Relaxed structures from a DFT study of these cases:
- solid W(C7H7O2)(allyl)(CO)2 (C7H7O2 has SMILES COC([O-])=C1C=CC=C1); molecular crystal, 4 formula units per primitive cell, hypothetical packing copied from the Mo analogue
- gaseous W(C7H7O2)(allyl)(CO)2 (C7H7O2 has SMILES COC([O-])=C1C=CC=C1); 4 formula units per primitive cell, hypothetical packing copied from the Mo analogue

They can include metastable forms, forms that only their symmetry keeps from distorting, and reference structures, such as a clean host or a free molecule. Many lattices were held, and may come from another functional.

The crystal (WC12H12O4), relaxed in rev-vdW-DF2 with the lattice free:
{"group": "C2/c", "cell": {"a": 16.899, "b": 12.088, "c": 13.766, "beta": 123.14}, "sites": [["C", "8f", 0.0167, 0.3108, 0.8969], ["C", "8f", 0.0339, 0.1077, 0.6581], ["C", "8f", 0.0511, 0.4977, 0.4131], ["C", "8f", 0.0512, 0.2248, 0.6773], ["C", "8f", 0.085, 0.1565, 0.4777], ["C", "8f", 0.112, 0.052, 0.7526], ["C", "8f", 0.1417, 0.2396, 0.7847], ["C", "8f", 0.1752, 0.3546, 0.2786], ["C", "8f", 0.1784, 0.1328, 0.8302], ["C", "8f", 0.2047, 0.2916, 0.6114], ["C", "8f", 0.2133, 0.0007, 0.5958], ["C", "8f", 0.2171, 0.46, 0.2912], ["H", "8f", 0.0132, 0.4215, 0.3687], ["H", "8f", 0.0295, 0.07, 0.9143], ["H", "8f", 0.0742, 0.4959, 0.5048], ["H", "8f", 0.1128, 0.4912, 0.9071], ["H", "8f", 0.1199, 0.0374, 0.2634], ["H", "8f", 0.1298, 0.3201, 0.1914], ["H", "8f", 0.1598, 0.3269, 0.3423], ["H", "8f", 0.1743, 0.3184, 0.8248], ["H", "8f", 0.1769, 0.077, 0.0884], ["H", "8f", 0.2046, 0.496, 0.7146], ["H", "8f", 0.2197, 0.0204, 0.523], ["H", "8f", 0.247, 0.1169, 0.9093], ["O", "8f", 0.0156, 0.4133, 0.6474], ["O", "8f", 0.0354, 0.16, 0.3757], ["O", "8f", 0.0943, 0.2932, 0.9861], ["O", "8f", 0.2296, 0.3737, 0.5886], ["W", "8f", 0.1626, 0.1573, 0.6466]]}

A free molecule (12 C, 12 H, 4 O and 1 W atoms), relaxed in rev-vdW-DF2:
29
pbc="F F F"
H 3.367 1.372 -2.406
H 2.495 2.524 -3.464
H 3.242 3.109 -1.926
H -0.047 -3.185 1.839
H -1.681 -3.159 0.993
H -0.597 0.247 3.419
H 0.603 -1.142 3.296
H -2.359 -1.168 2.348
H -3.268 -0.707 -0.329
H -2.613 1.397 1.231
H -1.371 -0.948 -2.257
H -0.312 2.467 0.282
O 1.515 -2.803 -0.701
O 2.541 0.391 1.556
O 1.006 0.366 -3.113
C 0.848 -1.972 -0.208
C 1.487 0.011 1.203
O 1.529 2.048 -1.663
C 0.757 1.024 -2.114
C 2.739 2.273 -2.423
C -0.914 -2.597 1.532
C -0.3 -0.67 2.905
C -1.311 -1.478 2.315
C -2.394 -0.072 -0.453
C -2.046 1.041 0.373
C -1.398 -0.217 -1.453
C -0.83 1.595 -0.106
C -0.421 0.819 -1.25
W -0.266 -0.569 0.573

A free molecule (12 C, 12 H, 4 O and 1 W atoms), relaxed in rev-vdW-DF2:
29
pbc="F F F"
H -1.934 2.292 -2.703
H -3.434 1.328 -2.86
H -3.402 2.76 -1.759
H 2.372 1.972 -0.077
H 0.731 2.062 -0.905
H 2.743 -1.758 -0.812
H 3.581 -0.321 -0.023
H 1.065 -0.218 -1.865
H 0.191 -3.23 1.532
H -0.916 -1.362 3.162
H -0.255 -2.458 -1.033
H -2.039 0.548 1.591
O 1.059 2.321 2.625
O 3.133 -1.179 2.824
O -1.357 -0.278 -2.461
C 0.988 1.342 1.978
C 2.277 -0.824 2.1
O -2.432 1.132 -1.028
C -1.682 0.038 -1.323
C -2.824 1.928 -2.172
C 1.522 1.429 -0.494
C 2.662 -0.731 -0.447
C 1.722 0.139 -1.065
C -0.322 -2.327 1.211
C -0.905 -1.335 2.075
C -0.565 -1.936 -0.13
C -1.506 -0.337 1.254
C -1.298 -0.706 -0.112
W 0.824 -0.291 0.919
